Relaxed crystal structures

SrSb2 (P21/m), relaxed in r2SCAN+rVV10:
{"group": "P2_1/m", "cell": {"a": 4.907, "b": 4.296, "c": 9.225, "beta": 100.89}, "sites": [["Sr", "2e", 0.1014, 0.25, 0.2143], ["Sb", "2e", 0.4372, 0.25, 0.8908], ["Sb", "2e", 0.6883, 0.25, 0.4808]]}

SrSb3 (Pm-3m), relaxed in r2SCAN+rVV10:
{"group": "Pm-3m", "cell": {"a": 4.853}, "sites": [["Sr", "1a", 0, 0, 0], ["Sb", "3c", 0, 0.5, 0.5]]}

SrPbSb2 (P4/mmm), relaxed in PBEsol:
{"group": "P4/mmm", "cell": {"a": 5.042, "c": 4.555}, "sites": [["Sr", "1a", 0, 0, 0], ["Pb", "1c", 0.5, 0.5, 0], ["Sb", "2e", 0, 0.5, 0.5]]}

SrSb2Te (P4/mmm), relaxed in PBEsol:
{"group": "P4/mmm", "cell": {"a": 4.612, "c": 5.382}, "sites": [["Sr", "1a", 0, 0, 0], ["Te", "1c", 0.5, 0.5, 0], ["Sb", "2e", 0, 0.5, 0.5]]}

SrSb3 (Pm-3m), relaxed in PBEsol:
{"group": "Pm-3m", "cell": {"a": 4.81}, "sites": [["Sr", "1a", 0, 0, 0], ["Sb", "3c", 0, 0.5, 0.5]]}

Sr2Bi3Sb3 (P4mm), relaxed in r2SCAN+rVV10:
{"group": "P4mm", "cell": {"a": 4.926, "c": 9.947}, "sites": [["Sr", "1a", 0, 0, 0.003], ["Sr", "1a", 0, 0, 0.4767], ["Sb", "1b", 0.5, 0.5, -0.0035], ["Bi", "1b", 0.5, 0.5, 0.4866], ["Sb", "2c", 0.5, 0, 0.2392], ["Bi", "2c", 0.5, 0, 0.742]]}

SrSb3 (Fm-3m), relaxed in PBEsol:
{"group": "Fm-3m", "cell": {"a": 7.747}, "sites": [["Sr", "4a", 0, 0, 0], ["Sb", "4b", 0.5, 0.5, 0.5], ["Sb", "8c", 0.25, 0.25, 0.25]]}

SrZnSb2 (I4/mmm), relaxed in r2SCAN+rVV10:
{"group": "I4/mmm", "cell": {"a": 4.376, "c": 22.913}, "sites": [["Sr", "4e", 0, 0, 0.1152], ["Zn", "4d", 0, 0.5, 0.25], ["Sb", "4c", 0, 0.5, 0], ["Sb", "4e", 0, 0, 0.3224]]}

SrSb2 (Fd-3m), relaxed in PBEsol:
{"group": "Fd-3m", "origin": 2, "cell": {"a": 9.031}, "sites": [["Sr", "8b", 0.375, 0.375, 0.375], ["Sb", "16c", 0, 0, 0]]}

SrSb4 (Im-3m), relaxed in r2SCAN+rVV10:
{"group": "Im-3m", "cell": {"a": 7.054}, "sites": [["Sr", "2a", 0, 0, 0], ["Sb", "8c", 0.25, 0.25, 0.25]]}
